Relaxed point defects in BaTiO3 (Amm2)

Each is one defect in a periodic cell, named by the atoms that it adds and removes. Nearby atoms may have rearranged, and its site needn't be the most stable one. Unless it was free, the lattice is the bulk crystal's, which may come from another functional.

One interstitial Cu atom (Ba12CuO36Ti12, charge +1), loosely relaxed in r2SCAN:
61
Lattice="-7.9264 0 -5.7488 -3.9632 -8.5744 -2.8744 -3.9632 -2.8581 8.6232" pbc="T T T"
O -9.851 -7.245 -7.114
O -9.902 -4.263 -7.09
Ti -9.895 -8.691 -5.839
Ba -7.951 -5.736 -5.752
O -11.878 -8.653 -5.731
O -7.903 -2.859 -5.681
O -9.928 -7.115 -4.21
O -5.96 -7.127 -4.21
O -9.958 -4.321 -4.205
O -5.929 -4.334 -4.234
O -5.906 -1.454 -4.233
Ti -5.984 -5.733 -2.985
Ba -11.881 -8.599 -2.89
Ba -7.942 -8.568 -2.855
Ti -9.947 -5.783 -2.926
Ba -7.957 -2.901 -2.887
O -7.919 -5.7 -2.822
O -3.965 -0.048 -2.757
O -11.858 -5.758 -2.715
O -5.979 -7.242 -1.367
O -6.002 -1.455 -1.399
O -1.9 -1.426 -1.363
O -13.806 -9.983 -1.339
O -9.865 -9.968 -1.316
O -9.874 -7.169 -1.341
O -5.914 -4.279 -1.341
O -9.887 -4.235 -1.293
O -9.863 -1.452 -1.316
Ba -3.947 -6.083 -0.252
O -3.941 -2.661 -0.168
Ti -5.972 -8.657 -0.089
Ti -13.848 -8.607 -0.106
Ti -9.93 -8.579 -0.073
Ti -5.97 -2.862 -0.133
Ti -1.945 -2.846 -0.124
Ba -11.874 -5.719 0.003
Ba -7.898 -5.736 -0.002
Ti -9.887 -2.885 -0.017
O -11.859 -8.562 0.07
O -7.902 -8.571 0.123
O -7.87 -2.875 0.097
Cu -3.91 -3.992 1.139
O -9.891 -7.103 1.531
O -5.893 -7.112 1.528
O -9.87 -4.312 1.543
O -2.027 -1.456 1.538
O -9.944 -10.013 1.598
O -5.813 -4.313 1.552
Ti -5.927 -5.784 2.805
Ti -9.902 -5.735 2.785
Ba -7.924 -8.575 2.899
O -7.863 -5.714 2.915
Ba -11.87 -2.882 2.856
Ba -7.873 -2.88 2.885
Ba -3.993 -2.664 3.28
O -5.92 -7.188 4.39
O -5.931 -4.235 4.457
Ba -7.906 -5.773 5.72
O -7.888 -8.611 5.767
Ti -6.004 -2.89 5.751
O -3.908 -2.831 5.885

One interstitial Cu atom (Ba12CuO36Ti12, charge +3), loosely relaxed in r2SCAN:
61
Lattice="-7.9264 0 -5.7488 -3.9632 -8.5744 -2.8744 -3.9632 -2.8581 8.6232" pbc="T T T"
O -9.936 -7.166 -7.038
Ti -9.908 -8.556 -5.826
O -7.909 -8.518 -5.685
Ba -7.965 -5.7 -5.736
O -7.945 -2.877 -5.718
O -11.9 -8.657 -5.639
O -5.977 -1.349 -4.265
O -5.894 -7.068 -4.206
O -9.893 -4.359 -4.156
O -5.939 -4.287 -4.229
O -9.863 -7.136 -4.134
Ti -6.01 -5.662 -2.995
Ba -7.92 -8.533 -2.879
Ti -9.901 -5.687 -2.884
Ba -7.912 -2.834 -2.862
Ba -11.895 -8.573 -2.828
Ba -3.955 -8.518 -2.846
O -11.878 -5.748 -2.743
O -7.868 -5.685 -2.741
O -3.965 -5.584 -2.632
O -13.9 -9.932 -1.311
O -9.88 -7.194 -1.293
O -5.93 -7.246 -1.276
O -9.902 -4.275 -1.32
O -5.789 -4.283 -1.348
Cu -3.957 -4.268 -1.343
O -2.119 -4.272 -1.327
O -9.908 -1.494 -1.33
O -5.916 -1.471 -1.341
O -1.981 -1.445 -1.324
Ti -13.8 -8.546 -0.09
Ti -9.968 -2.874 -0.094
Ti -5.971 -8.589 -0.031
Ti -9.858 -8.492 -0.005
Ba -11.913 -5.688 0.002
Ba -7.877 -5.701 0.021
O -3.948 -2.994 -0.019
Ti -6.02 -2.706 0.026
Ti -1.902 -2.702 0.009
O -11.906 -8.554 0.086
O -7.931 -8.612 0.085
O -7.88 -2.879 0.055
Ba -3.955 -6.08 0.389
O -9.904 -9.995 1.534
O -9.904 -7.118 1.494
O -9.92 -4.306 1.523
O -2.017 -1.469 1.489
O -5.91 -1.446 1.474
O -5.973 -7.173 1.574
O -5.917 -4.359 1.551
Ti -9.91 -5.688 2.743
Ti -5.956 -5.698 2.817
Ba -7.919 -8.551 2.891
O -7.94 -5.689 2.883
Ba -3.969 -2.884 2.878
Ba -7.93 -2.806 2.859
O -5.976 -7.142 4.436
O -5.916 -4.191 4.377
Ba -7.93 -5.378 5.434
Ti -5.925 -2.774 5.654
O -3.952 -2.841 5.825

One interstitial Cu atom (Ba12CuO36Ti12, charge +2, atomic moments summing to 0.9 μB), loosely relaxed in r2SCAN:
61
Lattice="-7.9264 0 -5.7488 -3.9632 -8.5744 -2.8744 -3.9632 -2.8581 8.6232" pbc="T T T"
O -9.903 -4.272 -7.115
Ti -9.883 -8.67 -5.861
O -11.851 -8.629 -5.708
O -7.924 -2.867 -5.679
O -13.831 -10.005 -4.172
O -9.898 -7.12 -4.222
O -5.968 -7.136 -4.218
O -9.935 -4.314 -4.232
O -5.949 -4.334 -4.246
O -5.913 -1.455 -4.226
Ti -5.964 -5.731 -3.012
Ba -11.86 -8.602 -2.918
Ti -9.842 -5.833 -2.917
Ba -7.958 -2.877 -2.875
Ba -7.919 -8.628 -2.849
O -7.928 -5.712 -2.828
O -11.848 -5.648 -2.84
O -3.962 -0.034 -2.776
O -13.8 -9.968 -1.354
O -5.963 -7.223 -1.384
O -9.914 -7.121 -1.388
O -5.92 -4.292 -1.364
O -5.901 -1.498 -1.355
O -9.882 -9.918 -1.297
O -9.888 -4.219 -1.309
O -2.005 -1.482 -1.324
Ba -3.926 -6.044 -0.355
Ti -13.826 -8.603 -0.133
Ti -5.948 -8.604 -0.093
Ti -9.943 -8.541 -0.075
Ti -5.977 -2.909 -0.121
Ti -1.938 -2.895 -0.107
Ba -11.884 -5.681 -0.027
Ba -7.903 -5.728 0
Ti -9.896 -2.879 -0.037
O -11.873 -8.531 0.052
O -7.914 -8.507 0.1
O -7.863 -2.879 0.093
O -3.936 -2.944 0.15
O -13.81 -10.106 1.477
O -9.908 -7.086 1.519
O -5.897 -7.093 1.518
O -9.882 -4.308 1.546
O -5.839 -4.297 1.533
Cu -3.921 -4.329 1.498
O -9.957 -9.988 1.59
O -2.003 -1.415 1.564
Ti -5.984 -5.815 2.834
Ti -9.928 -5.727 2.777
Ba -11.883 -2.893 2.842
Ba -11.912 -8.597 2.85
Ba -7.935 -8.566 2.896
O -7.875 -5.717 2.925
Ba -7.879 -2.875 2.873
Ba -3.986 -2.517 3.252
O -5.893 -7.155 4.344
O -5.928 -4.217 4.44
O -7.888 -8.595 5.717
Ba -7.912 -5.763 5.739
Ti -6.009 -2.87 5.72
O -3.927 -2.834 5.881
